Relaxed crystal structures

SrTi3Ag5 (P21/m), relaxed in r2SCAN:
{"group": "P2_1/m", "cell": {"a": 3.526, "b": 3.396, "c": 29.297, "beta": 91.14}, "sites": [["Sr", "2e", 0.2261, 0.25, 0.3511], ["Ti", "2e", 0.2269, 0.25, 0.1271], ["Ti", "2e", 0.2425, 0.25, 0.9242], ["Ti", "2e", 0.3044, 0.25, 0.8238], ["Ag", "2e", 0.2036, 0.25, 0.2283], ["Ag", "2e", 0.246, 0.25, 0.4745], ["Ag", "2e", 0.2538, 0.25, 0.0255], ["Ag", "2e", 0.2619, 0.25, 0.5745], ["Ag", "2e", 0.2879, 0.25, 0.723]]}

SrTi3Ag5 (I4/mmm), relaxed in r2SCAN:
{"group": "I4/mmm", "cell": {"a": 4.312, "c": 39.456}, "sites": [["Ti", "4c", 0, 0.5, 0], ["Ti", "4e", 0, 0, 0.046], ["Ti", "4e", 0, 0, 0.4542], ["Ag", "8g", 0, 0.5, 0.0927], ["Ag", "4e", 0, 0, 0.1376], ["Ag", "4e", 0, 0, 0.2057], ["Sr", "4e", 0, 0, 0.3283], ["Ag", "4d", 0, 0.5, 0.25]]}

SrTi3Ag5 (Pmma), relaxed in r2SCAN:
{"group": "Pmma", "cell": {"a": 4.242, "b": 4.121, "c": 41.594}, "sites": [["Ag", "2e", 0.25, 0, 0.0201], ["Sr", "2f", 0.75, 0.5, 0.0537], ["Ag", "2e", 0.25, 0, 0.0866], ["Ag", "2e", 0.75, 0, 0.1269], ["Sr", "2f", 0.25, 0.5, 0.1604], ["Ag", "2e", 0.75, 0, 0.1931], ["Ag", "2e", 0.25, 0, 0.2377], ["Ag", "2f", 0.75, 0.5, 0.2382], ["Ti", "2e", 0.75, 0, 0.2863], ["Ti", "2f", 0.25, 0.5, 0.2863], ["Ti", "2e", 0.25, 0, 0.3308], ["Ti", "2f", 0.75, 0.5, 0.3309], ["Ag", "2e", 0.75, 0, 0.38], ["Ag", "2f", 0.25, 0.5, 0.3799], ["Ag", "2e", 0.25, 0, 0.4286], ["Ag", "2f", 0.75, 0.5, 0.4286], ["Ti", "2e", 0.75, 0, 0.4777], ["Ti", "2f", 0.25, 0.5, 0.4777]]}

SrTi3Ag5 (Pmma), relaxed in r2SCAN:
{"group": "Pmma", "cell": {"a": 4.233, "b": 4.106, "c": 83.632}, "sites": [["Ag", "2e", 0.25, 0, 0.0101], ["Sr", "2f", 0.75, 0.5, 0.0267], ["Ag", "2e", 0.25, 0, 0.0432], ["Ag", "2e", 0.75, 0, 0.0633], ["Sr", "2f", 0.25, 0.5, 0.0799], ["Ag", "2e", 0.75, 0, 0.0965], ["Ag", "2e", 0.25, 0, 0.1165], ["Sr", "2f", 0.75, 0.5, 0.1332], ["Ag", "2e", 0.25, 0, 0.1497], ["Ag", "2e", 0.75, 0, 0.1699], ["Sr", "2f", 0.25, 0.5, 0.1866], ["Ag", "2e", 0.75, 0, 0.2029], ["Ag", "2e", 0.25, 0, 0.2252], ["Ag", "2f", 0.75, 0.5, 0.2255], ["Ti", "2e", 0.75, 0, 0.2496], ["Ti", "2f", 0.25, 0.5, 0.2496], ["Ti", "2e", 0.25, 0, 0.2718], ["Ti", "2f", 0.75, 0.5, 0.2718], ["Ag", "2e", 0.75, 0, 0.2964], ["Ag", "2f", 0.25, 0.5, 0.2963], ["Ag", "2e", 0.25, 0, 0.3207], ["Ag", "2f", 0.75, 0.5, 0.3207], ["Ti", "2e", 0.75, 0, 0.3453], ["Ti", "2f", 0.25, 0.5, 0.3453], ["Ti", "2e", 0.25, 0, 0.3675], ["Ti", "2f", 0.75, 0.5, 0.3675], ["Ag", "2e", 0.75, 0, 0.3921], ["Ag", "2f", 0.25, 0.5, 0.3921], ["Ag", "2e", 0.25, 0, 0.4165], ["Ag", "2f", 0.75, 0.5, 0.4165], ["Ti", "2e", 0.75, 0, 0.441], ["Ti", "2f", 0.25, 0.5, 0.441], ["Ti", "2e", 0.25, 0, 0.4633], ["Ti", "2f", 0.75, 0.5, 0.4633], ["Ag", "2e", 0.75, 0, 0.4878], ["Ag", "2f", 0.25, 0.5, 0.4878]]}

Ti2Ag (P-3m1), relaxed in r2SCAN:
{"group": "P-3m1", "cell": {"a": 2.915, "c": 21.099}, "sites": [["Ag", "1a", 0, 0, 0], ["Ti", "2d", "1/3", "2/3", 0.1153], ["Ti", "2c", 0, 0, 0.2221], ["Ti", "2d", "1/3", "2/3", 0.3301], ["Ag", "2d", "2/3", "1/3", 0.4423]]}

SrTi3Ag5 (Cmcm), relaxed in r2SCAN:
{"group": "Cmcm", "cell": {"a": 4.083, "b": 87.813, "c": 8.161}, "sites": [["Sr", "4c", 0, 0.5137, 0.25], ["Ag", "8f", 0, 0.0136, 0.582], ["Sr", "4c", 0, 0.5407, 0.75], ["Ag", "8f", 0, 0.0409, 0.0834], ["Sr", "4c", 0, 0.5699, 0.25], ["Ag", "8f", 0, 0.068, 0.5781], ["Sr", "4c", 0, 0.5918, 0.75], ["Ag", "8f", 0, 0.0972, 0.064], ["Ag", "4c", 0, 0.123, 0.25], ["Ag", "4c", 0, 0.1216, 0.75], ["Ag", "8f", 0, 0.6211, 0.0055], ["Ti", "4c", 0, 0.6462, 0.25], ["Ti", "4c", 0, 0.6454, 0.75], ["Ti", "8f", 0, 0.1457, 0.0002], ["Ti", "4c", 0, 0.1676, 0.25], ["Ti", "4c", 0, 0.1672, 0.75], ["Ti", "8f", 0, 0.6673, -0.0018], ["Ag", "4c", 0, 0.6913, 0.25], ["Ag", "4c", 0, 0.6914, 0.75], ["Ag", "8f", 0, 0.1914, -0.0007], ["Ag", "4c", 0, 0.2151, 0.25], ["Ag", "4c", 0, 0.2152, 0.75], ["Ag", "8f", 0, 0.7152, 0.0002], ["Ti", "4c", 0, 0.7392, 0.25], ["Ti", "4c", 0, 0.7392, 0.75], ["Ti", "8f", 0, 0.2392, 0.0001]]}

SrTi3Ag5 (Pmma), relaxed in r2SCAN:
{"group": "Pmma", "cell": {"a": 4.243, "b": 8.074, "c": 42.127}, "sites": [["Ag", "4k", 0.25, 0.1974, 0.0204], ["Sr", "2e", 0.75, 0, 0.0639], ["Sr", "2f", 0.75, 0.5, 0.0425], ["Ag", "4k", 0.25, 0.2997, 0.0851], ["Ag", "4k", 0.75, 0.2925, 0.1257], ["Sr", "2e", 0.25, 0, 0.1521], ["Sr", "2f", 0.25, 0.5, 0.1674], ["Ag", "4k", 0.75, 0.2295, 0.1913], ["Ag", "4k", 0.25, 0.2479, 0.2365], ["Ag", "2e", 0.75, 0, 0.2391], ["Ag", "2f", 0.75, 0.5, 0.236], ["Ti", "4k", 0.75, 0.2511, 0.2861], ["Ti", "2e", 0.25, 0, 0.2865], ["Ti", "2f", 0.25, 0.5, 0.2855], ["Ti", "4k", 0.25, 0.2511, 0.3305], ["Ti", "2e", 0.75, 0, 0.3308], ["Ti", "2f", 0.75, 0.5, 0.3305], ["Ag", "4k", 0.75, 0.2503, 0.3798], ["Ag", "2e", 0.25, 0, 0.3796], ["Ag", "2f", 0.25, 0.5, 0.3798], ["Ag", "4k", 0.25, 0.2498, 0.4286], ["Ag", "2e", 0.75, 0, 0.4285], ["Ag", "2f", 0.75, 0.5, 0.4286], ["Ti", "4k", 0.75, 0.2499, 0.4778], ["Ti", "2e", 0.25, 0, 0.4777], ["Ti", "2f", 0.25, 0.5, 0.4777]]}

SrTi3Ag5 (Cmcm), relaxed in r2SCAN:
{"group": "Cmcm", "cell": {"a": 4.085, "b": 86.456, "c": 4.086}, "sites": [["Ti", "4c", 0, 0.0109, 0.25], ["Ti", "4c", 0, 0.511, 0.75], ["Ag", "4c", 0, 0.0353, 0.75], ["Ag", "4c", 0, 0.5353, 0.25], ["Ag", "4c", 0, 0.0595, 0.25], ["Ag", "4c", 0, 0.5595, 0.75], ["Ti", "4c", 0, 0.0838, 0.75], ["Ti", "4c", 0, 0.5838, 0.25], ["Ti", "4c", 0, 0.1057, 0.25], ["Ti", "4c", 0, 0.6058, 0.75], ["Ag", "4c", 0, 0.1302, 0.75], ["Ag", "4c", 0, 0.6302, 0.25], ["Ag", "4c", 0, 0.1527, 0.25], ["Sr", "4c", 0, 0.6673, 0.75], ["Ag", "4c", 0, 0.1867, 0.25], ["Ag", "4c", 0, 0.704, 0.75], ["Sr", "4c", 0, 0.2226, 0.25], ["Ag", "4c", 0, 0.7412, 0.75]]}
